Relaxed structures from a DFT study of cyclo[CCHCHCHCHCH] adsorbed on Mo(321)

They can include metastable forms and reference structures, such as a clean host or a free molecule. Learned potentials proposed many of the starting structures, and made any amorphous part.

A slab (C6H5Mo66), relaxed in rev-vdW-DF2 with the first 30 atoms held:
77
Lattice="9.9571 0 0 -1.9914 11.1768 0 0 0 25" pbc="T T F"
Mo 0 0 6
Mo 7.966 1.863 6
Mo 5.974 3.726 6
Mo 3.983 5.588 6
Mo 1.991 7.451 6
Mo 0 9.314 6
Mo 2.987 0.532 6.841
Mo 0.996 2.395 6.841
Mo 8.961 4.258 6.841
Mo 6.97 6.121 6.841
Mo 4.978 7.983 6.841
Mo 2.987 9.846 6.841
Mo 5.974 1.065 7.683
Mo 3.983 2.927 7.683
Mo 1.991 4.79 7.683
Mo 0 6.653 7.683
Mo 7.966 8.516 7.683
Mo 5.974 10.379 7.683
Mo 8.961 1.597 8.525
Mo 6.97 3.46 8.525
Mo 4.978 5.322 8.525
Mo 2.987 7.185 8.525
Mo 0.996 9.048 8.525
Mo -0.996 10.911 8.525
Mo 3.983 0.266 9.366
Mo 1.991 2.129 9.366
Mo 0 3.992 9.366
Mo 7.966 5.854 9.366
Mo 5.974 7.717 9.366
Mo 3.983 9.58 9.366
Mo 6.99 0.781 10.194
Mo 5.002 2.658 10.211
Mo 3.007 4.526 10.207
Mo 1.008 6.383 10.217
Mo -0.985 8.245 10.221
Mo 6.982 10.105 10.232
Mo 0.039 1.311 11.073
Mo 8.004 3.157 11.074
Mo 6.019 5.04 11.064
Mo 4.018 6.897 11.058
Mo 2.014 8.759 11.061
Mo 0.03 10.631 11.079
Mo 5 0.002 11.851
Mo 3.063 1.879 11.869
Mo 1.035 3.686 11.911
Mo -0.958 5.561 11.913
Mo 6.992 7.438 11.925
Mo 4.971 9.295 11.871
Mo 5.982 2.391 12.736
Mo 7.97 0.527 12.792
Mo 3.999 4.257 12.766
Mo 2.013 6.116 12.758
Mo 0.012 7.972 12.771
Mo 7.989 9.825 12.79
Mo 1.012 1.056 13.523
Mo 8.897 2.967 13.546
Mo 6.94 4.815 13.499
Mo 4.941 6.68 13.502
Mo 2.969 8.527 13.46
Mo 1.035 10.412 13.461
Mo 3.993 1.607 14.214
Mo 1.974 3.428 14.211
Mo -0.018 5.309 14.226
Mo 7.947 7.113 14.243
Mo 5.88 8.974 14.325
Mo 3.98 10.969 14.321
C 9.53 0.061 14.773
C 8.398 1.008 15.006
H 8.747 2.052 15.345
C 7.628 10.038 15.589
H -1.349 9.569 15.729
C 7.282 0.59 15.886
C 5.289 10.356 16.301
C 6.527 9.612 16.382
H 6.822 1.335 16.543
H 4.504 10.042 16.997
H 6.639 8.812 17.116

A slab (C6H5Mo66), relaxed in rev-vdW-DF2 with the first 30 atoms held:
77
Lattice="9.9571 0 0 -1.9914 11.1768 0 0 0 25" pbc="T T F"
Mo 0 0 6
Mo 7.966 1.863 6
Mo 5.974 3.726 6
Mo 3.983 5.588 6
Mo 1.991 7.451 6
Mo 0 9.314 6
Mo 2.987 0.532 6.841
Mo 0.996 2.395 6.841
Mo 8.961 4.258 6.841
Mo 6.97 6.121 6.841
Mo 4.978 7.983 6.841
Mo 2.987 9.846 6.841
Mo 5.974 1.065 7.683
Mo 3.983 2.927 7.683
Mo 1.991 4.79 7.683
Mo 0 6.653 7.683
Mo 7.966 8.516 7.683
Mo 5.974 10.379 7.683
Mo 8.961 1.597 8.525
Mo 6.97 3.46 8.525
Mo 4.978 5.322 8.525
Mo 2.987 7.185 8.525
Mo 0.996 9.048 8.525
Mo -0.996 10.911 8.525
Mo 3.983 0.266 9.366
Mo 1.991 2.129 9.366
Mo 0 3.992 9.366
Mo 7.966 5.854 9.366
Mo 5.974 7.717 9.366
Mo 3.983 9.58 9.366
Mo 6.995 0.796 10.217
Mo 5.004 2.658 10.216
Mo 3 4.512 10.226
Mo 1.014 6.375 10.228
Mo -0.974 8.246 10.218
Mo 6.994 10.116 10.213
Mo 0.05 1.318 11.069
Mo 8.008 3.165 11.074
Mo 6.013 5.028 11.07
Mo 4.016 6.885 11.064
Mo 2.023 8.751 11.064
Mo 0.038 10.618 11.06
Mo 3.036 1.834 11.886
Mo 1.006 3.737 11.943
Mo -0.983 5.594 11.906
Mo 6.974 7.459 11.87
Mo 5.011 9.294 11.893
Mo 3.025 11.159 11.895
Mo 7.998 0.519 12.762
Mo 6 2.382 12.778
Mo 3.998 4.218 12.787
Mo 2.011 6.095 12.775
Mo 0.015 7.941 12.759
Mo 7.991 9.832 12.769
Mo 1.001 1.076 13.479
Mo 8.947 2.932 13.467
Mo 6.97 4.832 13.452
Mo 4.946 6.687 13.469
Mo 2.956 8.53 13.456
Mo 0.973 10.393 13.478
Mo 3.992 1.532 14.24
Mo 7.871 7.239 14.225
Mo 5.928 9.027 14.233
Mo 3.967 10.872 14.213
Mo 2.035 3.349 14.295
Mo -0.126 5.371 14.467
C 1.175 4.318 16.001
H 2.503 6.067 16.015
C 1.479 5.718 16.163
H -0.436 2.844 16.315
C -0.181 3.909 16.299
C 0.462 6.672 16.369
H 0.696 7.739 16.378
C 8.753 4.857 16.532
C -0.902 6.252 16.473
H 7.722 4.533 16.692
H 8.271 6.99 16.715

A slab (C6H5Mo66), relaxed in rev-vdW-DF2 with the first 30 atoms held:
77
Lattice="9.9571 0 0 -1.9914 11.1768 0 0 0 25" pbc="T T F"
Mo 0 0 6
Mo 7.966 1.863 6
Mo 5.974 3.726 6
Mo 3.983 5.588 6
Mo 1.991 7.451 6
Mo 0 9.314 6
Mo 2.987 0.532 6.841
Mo 0.996 2.395 6.841
Mo 8.961 4.258 6.841
Mo 6.97 6.121 6.841
Mo 4.978 7.983 6.841
Mo 2.987 9.846 6.841
Mo 5.974 1.065 7.683
Mo 3.983 2.927 7.683
Mo 1.991 4.79 7.683
Mo 0 6.653 7.683
Mo 7.966 8.516 7.683
Mo 5.974 10.379 7.683
Mo 8.961 1.597 8.525
Mo 6.97 3.46 8.525
Mo 4.978 5.322 8.525
Mo 2.987 7.185 8.525
Mo 0.996 9.048 8.525
Mo -0.996 10.911 8.525
Mo 3.983 0.266 9.366
Mo 1.991 2.129 9.366
Mo 0 3.992 9.366
Mo 7.966 5.854 9.366
Mo 5.974 7.717 9.366
Mo 3.983 9.58 9.366
Mo 7.004 0.796 10.206
Mo 5.003 2.667 10.2
Mo 2.997 4.522 10.206
Mo 1 6.387 10.23
Mo 6.995 10.098 10.205
Mo -0.987 8.241 10.254
Mo 4.007 6.894 11.04
Mo 0.048 1.283 11.082
Mo 8.018 3.171 11.068
Mo 6.014 5.03 11.058
Mo 2.016 8.764 11.067
Mo 0.041 10.618 11.081
Mo 5.033 0.014 11.874
Mo 3.02 1.852 11.899
Mo 1.03 3.699 11.912
Mo -0.966 5.566 11.934
Mo 6.972 7.42 11.872
Mo 4.994 9.318 11.863
Mo 7.985 0.523 12.746
Mo 6.005 2.389 12.749
Mo 4.008 4.253 12.745
Mo 2.01 6.106 12.779
Mo 7.956 9.8 12.831
Mo 0.046 7.95 12.857
Mo 4.949 6.656 13.445
Mo 3.024 8.525 13.418
Mo 8.971 2.929 13.493
Mo 6.926 4.809 13.509
Mo 1.004 10.416 13.514
Mo 1.051 1.087 13.579
Mo 4.011 1.619 14.206
Mo 1.986 3.455 14.237
Mo 3.984 10.924 14.201
Mo -0.014 5.244 14.253
Mo 7.847 7.06 14.313
Mo 5.88 9.04 14.267
C -0.877 10.289 14.795
C 0.138 9.203 15.068
C 7.757 10.037 15.323
H 7.131 10.912 15.547
C -0.269 7.905 15.63
H 1.093 9.536 15.563
H 0.554 7.264 15.982
C 7.426 8.795 16.049
C 8.437 7.806 16.315
H 6.593 8.838 16.767
H 8.291 7.06 17.098

A slab (C6H5Mo66), relaxed in rev-vdW-DF2 with the first 30 atoms held:
77
Lattice="9.9571 0 0 -1.9914 11.1768 0 0 0 25" pbc="T T F"
Mo 0 0 6
Mo 7.966 1.863 6
Mo 5.974 3.726 6
Mo 3.983 5.588 6
Mo 1.991 7.451 6
Mo 0 9.314 6
Mo 2.987 0.532 6.841
Mo 0.996 2.395 6.841
Mo 8.961 4.258 6.841
Mo 6.97 6.121 6.841
Mo 4.978 7.983 6.841
Mo 2.987 9.846 6.841
Mo 5.974 1.065 7.683
Mo 3.983 2.927 7.683
Mo 1.991 4.79 7.683
Mo 0 6.653 7.683
Mo 7.966 8.516 7.683
Mo 5.974 10.379 7.683
Mo 8.961 1.597 8.525
Mo 6.97 3.46 8.525
Mo 4.978 5.322 8.525
Mo 2.987 7.185 8.525
Mo 0.996 9.048 8.525
Mo -0.996 10.911 8.525
Mo 3.983 0.266 9.366
Mo 1.991 2.129 9.366
Mo 0 3.992 9.366
Mo 7.966 5.854 9.366
Mo 5.974 7.717 9.366
Mo 3.983 9.58 9.366
Mo 6.978 0.801 10.228
Mo 3.01 4.515 10.213
Mo 1.027 6.382 10.214
Mo -0.975 8.245 10.204
Mo 6.981 10.111 10.208
Mo 4.997 2.659 10.254
Mo 5.991 5.041 11.031
Mo 0.024 1.31 11.067
Mo 8.011 3.167 11.066
Mo 4.024 6.879 11.085
Mo 2.04 8.75 11.065
Mo 0.037 10.614 11.06
Mo 2.997 1.839 11.865
Mo 1.041 3.711 11.899
Mo -0.93 5.574 11.876
Mo 7.007 7.431 11.9
Mo 5.015 9.29 11.904
Mo 3.019 11.143 11.917
Mo 7.992 9.825 12.749
Mo 7.992 0.491 12.777
Mo 4.033 4.236 12.844
Mo 2.024 6.11 12.766
Mo 0.016 7.974 12.766
Mo 6.029 2.349 12.852
Mo 7.025 4.807 13.427
Mo 0.96 1.077 13.471
Mo 8.944 2.901 13.526
Mo 2.976 8.516 13.506
Mo 0.96 10.363 13.484
Mo 4.949 6.726 13.601
Mo 3.897 1.493 14.211
Mo 0.022 5.337 14.208
Mo 7.98 7.178 14.224
Mo 5.963 9.041 14.241
Mo 1.883 3.458 14.256
Mo 3.968 10.857 14.254
C 5.064 4.995 14.874
C 6.843 3.259 15.122
C 4.036 3.989 15.25
C 5.782 2.223 15.432
C 6.42 4.665 15.418
H 7.826 2.955 15.572
H 3.141 4.477 15.731
C 4.484 2.732 15.882
H 6.204 1.391 16.038
H 6.793 5.184 16.31
H 4.072 2.41 16.844

A slab (C6H5Mo66), relaxed in rev-vdW-DF2 with the first 30 atoms held:
77
Lattice="9.9571 0 0 -1.9914 11.1768 0 0 0 25" pbc="T T F"
Mo 0 0 6
Mo 7.966 1.863 6
Mo 5.974 3.726 6
Mo 3.983 5.588 6
Mo 1.991 7.451 6
Mo 0 9.314 6
Mo 2.987 0.532 6.841
Mo 0.996 2.395 6.841
Mo 8.961 4.258 6.841
Mo 6.97 6.121 6.841
Mo 4.978 7.983 6.841
Mo 2.987 9.846 6.841
Mo 5.974 1.065 7.683
Mo 3.983 2.927 7.683
Mo 1.991 4.79 7.683
Mo 0 6.653 7.683
Mo 7.966 8.516 7.683
Mo 5.974 10.379 7.683
Mo 8.961 1.597 8.525
Mo 6.97 3.46 8.525
Mo 4.978 5.322 8.525
Mo 2.987 7.185 8.525
Mo 0.996 9.048 8.525
Mo -0.996 10.911 8.525
Mo 3.983 0.266 9.366
Mo 1.991 2.129 9.366
Mo 0 3.992 9.366
Mo 7.966 5.854 9.366
Mo 5.974 7.717 9.366
Mo 3.983 9.58 9.366
Mo 6.996 0.786 10.204
Mo 5.003 2.653 10.23
Mo 3.01 4.513 10.21
Mo 1.011 6.38 10.213
Mo -0.981 8.239 10.208
Mo 6.983 10.115 10.223
Mo 0.031 1.323 11.059
Mo 8.001 3.162 11.052
Mo 6.011 5.029 11.069
Mo 4.021 6.894 11.072
Mo 2.025 8.757 11.058
Mo 0.037 10.633 11.06
Mo 3.025 1.846 11.91
Mo 1.042 3.695 11.913
Mo -0.958 5.55 11.91
Mo 6.999 7.422 11.907
Mo 5.002 9.302 11.907
Mo 3.016 11.155 11.885
Mo 5.973 2.369 12.749
Mo 8.013 9.82 12.721
Mo 7.982 0.565 12.795
Mo 4.002 4.265 12.784
Mo 2.015 6.096 12.755
Mo 0.017 7.972 12.772
Mo 6.929 4.836 13.471
Mo 4.947 6.684 13.503
Mo 2.985 8.534 13.499
Mo 1.002 10.367 13.468
Mo 0.984 1.03 13.57
Mo 8.929 2.973 13.615
Mo 3.973 1.548 14.201
Mo 1.979 3.485 14.233
Mo -0.019 5.353 14.224
Mo 7.912 7.146 14.233
Mo 6.016 9.062 14.264
Mo 3.897 10.836 14.269
C 7.976 0.111 15.005
C 7.397 10.819 15.061
C 7.759 1.481 15.4
H 7.598 9.732 15.392
H 6.737 1.83 15.588
C 0.456 0.469 15.668
C 0.211 1.877 15.784
C 8.8 2.377 15.79
H 1.297 0.005 16.186
H 0.95 2.463 16.355
H 8.547 3.245 16.401
